Relaxed structures: Pm-3m TmTl(100) on Cmce CoGe2(110)

5 cells of TmTl(100) on 2 of CoGe2(110), with [012] along [1-12]; the film is strained by +3.3% and −4.7% in the plane and +1.7% along its normal. The learned potential PET-MAD placed the film on the substrate, for up to three pairs of terminations. DFT then relaxed up to 6 Å on each side of the interface, with the rest of the substrate held and the rest of the film rigid, and the same atoms of each slab alone.

The interface (20 Co, 40 Ge, 20 Tl and 20 Tm atoms), relaxed in r2SCAN+rVV10:
100
Lattice="5.5841 6.0557 0 -5.5841 6.0557 0 0 0 40.32" pbc="T T F"
Ge -4.132 6.308 6.732
Ge 1.453 6.308 6.732
Ge -1.664 6.633 7.319
Ge 3.92 6.633 7.319
Co 0.047 2.073 7.723
Co 0.047 8.129 7.723
Ge -1.389 3.941 8.139
Ge 1.422 3.969 8.052
Ge -1.389 9.996 8.139
Ge 1.422 10.024 8.052
Co 0.003 5.832 8.823
Co 0.003 11.888 8.823
Ge -3.671 7.384 9.006
Ge 1.913 7.384 9.006
Ge -0.875 1.804 9.875
Ge -0.875 7.86 9.875
Co -2.786 3.313 10.085
Co 2.799 3.313 10.085
Ge -4.189 5.179 10.636
Ge 1.395 5.179 10.636
Ge -1.397 5.201 10.65
Ge 4.187 5.201 10.65
Co -2.782 7.111 11.243
Co 2.802 7.111 11.243
Ge 0.888 2.597 11.453
Ge 0.889 8.653 11.453
Ge -1.907 3.075 12.343
Ge -1.907 9.131 12.343
Co 0 4.601 12.547
Co 0 10.657 12.547
Ge -4.188 6.507 13.12
Ge -1.396 6.515 13.136
Ge 1.396 6.507 13.12
Ge 4.188 6.515 13.136
Co -0.001 2.376 13.707
Co -0.006 8.416 13.74
Ge 1.923 3.945 13.908
Ge 1.894 9.9 13.92
Ge -0.878 4.406 14.869
Co -2.825 5.859 14.906
Ge -0.893 10.32 14.932
Co 2.902 5.879 15.218
Ge 1.376 1.749 15.534
Ge -1.404 1.774 15.531
Ge -1.448 7.647 15.581
Ge 1.369 7.759 15.605
Co 2.691 3.551 16.168
Co -2.749 3.686 16.191
Ge 0.914 5.184 16.461
Ge -4.294 5.449 16.599
Co -0.748 10.767 17.232
Co -0.081 1.119 17.47
Co -0.225 6.98 17.523
Ge 3.108 6.016 17.828
Ge 0.962 9.09 17.832
Ge -1.834 5.165 17.95
Ge -1.878 2.554 18.021
Ge 1.309 2.87 18.041
Ge -1.637 8.74 17.995
Co 0.812 5.182 18.907
Tm -4.748 5.527 19.513
Tm 1.933 7.627 20.018
Tm 2.993 4.21 20.135
Tm -1.292 6.782 20.091
Tm -0.371 3.146 20.251
Tl -2.684 4.287 21.945
Tl 4.27 6.594 21.86
Tl -3.707 7.728 21.918
Tl -0.19 9.227 21.863
Tl 0.808 5.436 21.977
Tm -0.334 3.023 23.819
Tm 3.022 4.185 23.812
Tm -1.4 6.689 23.798
Tm 1.948 7.824 23.771
Tm -4.812 5.448 23.884
Tl -2.552 4.224 25.724
Tl 0.799 5.435 25.724
Tl 4.149 6.647 25.724
Tl -3.669 7.858 25.724
Tl -0.318 9.069 25.724
Tm -0.318 3.013 27.609
Tm 3.032 4.224 27.609
Tm -4.785 5.435 27.609
Tm -1.435 6.647 27.609
Tm 1.916 7.858 27.609
Tl -2.554 4.228 29.588
Tl 0.797 5.439 29.588
Tl 4.147 6.65 29.588
Tl -3.67 7.861 29.588
Tl -0.32 9.072 29.588
Tm -0.319 3.014 31.485
Tm 3.032 4.225 31.485
Tm -4.786 5.436 31.485
Tm -1.436 6.647 31.485
Tm 1.915 7.858 31.485
Tl -2.554 4.223 33.285
Tl 0.796 5.434 33.285
Tl 4.147 6.646 33.285
Tl -3.671 7.857 33.285
Tl -0.32 9.068 33.285

The strained slab of Pm-3m TmTl(100) alone (20 Tl and 20 Tm atoms), relaxed in r2SCAN+rVV10:
40
Lattice="5.5841 6.0557 0 -5.5841 6.0557 0 0 0 26.88" pbc="T T F"
Tm -0.315 3.023 7.065
Tm 3.035 4.234 7.065
Tm -4.783 5.445 7.065
Tm -1.432 6.656 7.065
Tm 1.918 7.868 7.065
Tl -2.548 4.236 8.787
Tl 0.802 5.447 8.787
Tl 4.153 6.658 8.787
Tl -3.665 7.869 8.787
Tl -0.314 9.081 8.787
Tm -0.314 3.024 10.704
Tm 3.036 4.236 10.704
Tm -4.782 5.447 10.704
Tm -1.431 6.658 10.704
Tm 1.919 7.869 10.704
Tl -2.547 4.236 12.59
Tl 0.803 5.447 12.59
Tl 4.154 6.658 12.59
Tl -3.664 7.869 12.59
Tl -0.314 9.081 12.59
Tm -0.314 3.025 14.475
Tm 3.037 4.236 14.475
Tm -4.781 5.447 14.475
Tm -1.43 6.658 14.475
Tm 1.92 7.869 14.475
Tl -2.549 4.239 16.453
Tl 0.802 5.45 16.453
Tl 4.152 6.662 16.453
Tl -3.666 7.873 16.453
Tl -0.315 9.084 16.453
Tm -0.314 3.025 18.351
Tm 3.036 4.237 18.351
Tm -4.782 5.448 18.351
Tm -1.431 6.659 18.351
Tm 1.919 7.87 18.351
Tl -2.55 4.235 20.15
Tl 0.801 5.446 20.15
Tl 4.151 6.657 20.15
Tl -3.666 7.869 20.15
Tl -0.316 9.08 20.15

The interface (20 Co, 40 Ge, 20 Tl and 20 Tm atoms), relaxed in r2SCAN+rVV10:
100
Lattice="5.5841 6.0557 0 -5.5841 6.0557 0 0 0 40.32" pbc="T T F"
Ge -1.173 5.476 6.903
Ge 4.411 5.476 6.903
Co -2.791 7.043 7.346
Co 2.793 7.043 7.346
Ge -1.325 2.8 7.619
Ge -1.325 8.856 7.619
Ge 1.322 2.795 7.704
Ge 1.322 8.851 7.704
Co -2.836 4.623 8.333
Co 2.749 4.623 8.333
Ge -4.709 6.071 8.255
Ge 0.876 6.071 8.255
Ge -1.898 6.611 9.406
Ge 3.687 6.611 9.406
Co -0.009 2.017 9.636
Co -0.009 8.072 9.636
Ge -1.415 3.928 10.133
Ge -1.416 9.983 10.133
Ge 1.381 3.929 10.158
Ge 1.381 9.984 10.158
Co -0.004 5.817 10.714
Co -0.005 11.872 10.714
Ge -3.695 7.358 10.941
Ge 1.889 7.358 10.941
Ge -0.89 1.794 11.866
Ge -0.89 7.849 11.866
Co -2.792 3.315 12.044
Co 2.792 3.315 12.044
Ge -4.188 5.22 12.616
Ge -1.396 5.229 12.633
Ge 1.396 5.22 12.616
Ge 4.188 5.229 12.633
Co -2.823 7.145 13.228
Co 2.806 7.147 13.232
Ge 0.886 2.617 13.448
Ge 0.886 8.63 13.422
Ge -1.868 3.072 14.337
Ge -1.928 9.13 14.366
Co 0.052 4.608 14.569
Co -0.013 10.634 14.554
Ge 1.478 6.45 15.113
Ge -4.212 6.49 15.08
Ge -1.416 6.496 15.066
Ge 4.215 6.486 15.115
Co 0.004 8.336 15.71
Co -0.024 2.399 15.778
Ge 1.882 9.938 15.788
Ge 1.934 3.871 16.022
Ge -0.756 4.605 16.819
Co 3.058 5.692 17.038
Co -2.855 5.779 16.981
Ge -0.798 10.176 17.006
Ge 1.422 1.625 17.465
Ge 1.533 7.73 17.453
Ge -1.464 7.638 17.572
Ge -1.216 1.44 17.698
Co -2.43 3.406 17.78
Co 2.747 3.487 18.374
Ge 1.252 10.565 18.511
Ge 1.613 5.665 18.905
Tm 0.18 3.41 19.357
Tm 4.409 5.283 19.662
Tm -3.26 6.588 19.867
Tm -0.216 7.575 20.079
Tm 2.826 8.535 20.116
Tl -2.593 9.088 21.495
Tl -1.308 5.057 21.74
Tl -0.223 1.429 21.789
Tl 1.959 6.143 21.937
Tl 0.85 10.123 21.886
Tm -3.542 6.424 23.606
Tm -0.288 7.58 23.6
Tm 3.085 8.748 23.643
Tm 0.843 3.835 23.67
Tm 4.216 5.112 23.705
Tl -0.252 1.488 25.546
Tl -1.369 5.121 25.546
Tl 1.981 6.332 25.546
Tl -2.486 8.755 25.546
Tl 0.865 9.966 25.546
Tm -2.486 2.699 27.43
Tm 0.865 3.91 27.43
Tm 4.215 5.121 27.43
Tm -3.603 6.332 27.43
Tm -0.252 7.543 27.43
Tl -0.254 1.491 29.409
Tl -1.371 5.124 29.409
Tl 1.98 6.335 29.409
Tl -2.488 8.758 29.409
Tl 0.863 9.969 29.409
Tm -2.487 2.699 31.306
Tm 0.864 3.91 31.306
Tm 4.214 5.122 31.306
Tm -3.603 6.333 31.306
Tm -0.253 7.544 31.306
Tl -0.255 1.487 33.106
Tl -1.371 5.12 33.106
Tl 1.979 6.331 33.106
Tl -2.488 8.754 33.106
Tl 0.862 9.965 33.106

The interface (20 Co, 40 Ge, 20 Tl and 20 Tm atoms), relaxed in r2SCAN+rVV10:
100
Lattice="5.5841 6.0557 0 -5.5841 6.0557 0 0 0 40.32" pbc="T T F"
Co -2.853 7.062 6.823
Co 2.732 7.062 6.823
Ge -1.416 2.848 7.18
Ge 1.271 2.824 7.169
Ge -1.416 8.903 7.18
Ge 1.271 8.88 7.169
Co -2.894 4.626 7.84
Co 2.69 4.626 7.84
Ge -4.589 6.24 8.048
Ge 0.996 6.24 8.048
Ge -1.848 6.589 8.805
Ge 3.736 6.589 8.805
Co -0.022 2.037 9.159
Co -0.022 8.093 9.159
Ge -1.433 3.961 9.634
Ge -1.433 10.016 9.634
Ge 1.377 3.914 9.676
Ge 1.377 9.97 9.676
Co -0.008 5.816 10.235
Co -0.008 11.872 10.235
Ge -3.644 7.367 10.456
Ge 1.94 7.367 10.456
Ge -0.888 1.792 11.374
Ge -0.888 7.848 11.374
Co -2.79 3.334 11.556
Co 2.794 3.334 11.556
Ge -4.188 5.22 12.129
Ge -1.396 5.229 12.145
Ge 1.396 5.22 12.129
Ge 4.188 5.229 12.145
Co -2.792 7.134 12.718
Co 2.792 7.134 12.718
Ge 0.885 2.605 12.923
Ge 0.886 8.66 12.923
Ge -1.901 3.073 13.843
Ge -1.909 9.151 13.845
Co 0.013 4.595 14.063
Co 0.01 10.648 14.071
Ge -4.192 6.527 14.629
Ge -1.409 6.508 14.59
Ge 1.416 6.488 14.611
Ge 4.201 6.502 14.589
Co 0.017 2.383 15.247
Co 0.001 8.396 15.216
Ge 1.912 3.896 15.428
Ge 1.927 9.901 15.403
Ge -0.899 4.428 16.37
Ge -0.825 10.412 16.408
Co -2.82 5.815 16.461
Co 2.864 5.876 16.561
Ge -1.378 1.653 16.999
Ge -1.505 7.708 17.028
Ge 1.326 7.795 17.071
Ge 1.31 1.689 17.302
Co 2.75 3.549 17.615
Co -2.714 3.488 17.657
Ge 1.001 5.273 17.933
Ge -4.395 5.141 18.058
Ge 3.577 5.34 18.867
Tm -1.618 5.711 19.132
Ge -1.046 2.969 19.282
Tm -0.431 9.185 19.266
Tm 2.213 7.509 19.843
Tm 0.102 0.546 20.221
Tm 1.556 3.671 20.153
Tl -2.902 7.337 21.695
Tl 0.138 6.38 21.827
Tl 1.431 10.089 21.809
Tl -1.025 2.941 22.078
Tl 3.563 5.168 22.066
Tm -0.914 8.801 23.635
Tm 2.404 7.605 23.747
Tm 0.264 0.389 23.765
Tm 1.325 3.924 23.767
Tm -2.041 5.231 23.836
Tl -0.912 2.769 25.666
Tl 3.556 5.191 25.666
Tl 0.205 6.403 25.666
Tl -3.145 7.614 25.666
Tl 1.322 10.036 25.666
Tm 0.205 0.347 27.551
Tm 1.322 3.98 27.551
Tm -2.029 5.191 27.551
Tm 2.439 7.614 27.551
Tm -0.912 8.825 27.551
Tl -0.91 2.772 29.529
Tl 3.557 5.195 29.529
Tl 0.207 6.406 29.529
Tl -3.144 7.617 29.529
Tl 1.324 10.039 29.529
Tm 0.206 0.347 31.427
Tm 1.323 3.981 31.427
Tm -2.028 5.192 31.427
Tm 2.44 7.614 31.427
Tm -0.911 8.825 31.427
Tl -0.909 2.768 33.226
Tl 3.558 5.191 33.226
Tl 0.207 6.402 33.226
Tl -3.143 7.613 33.226
Tl 1.324 10.035 33.226
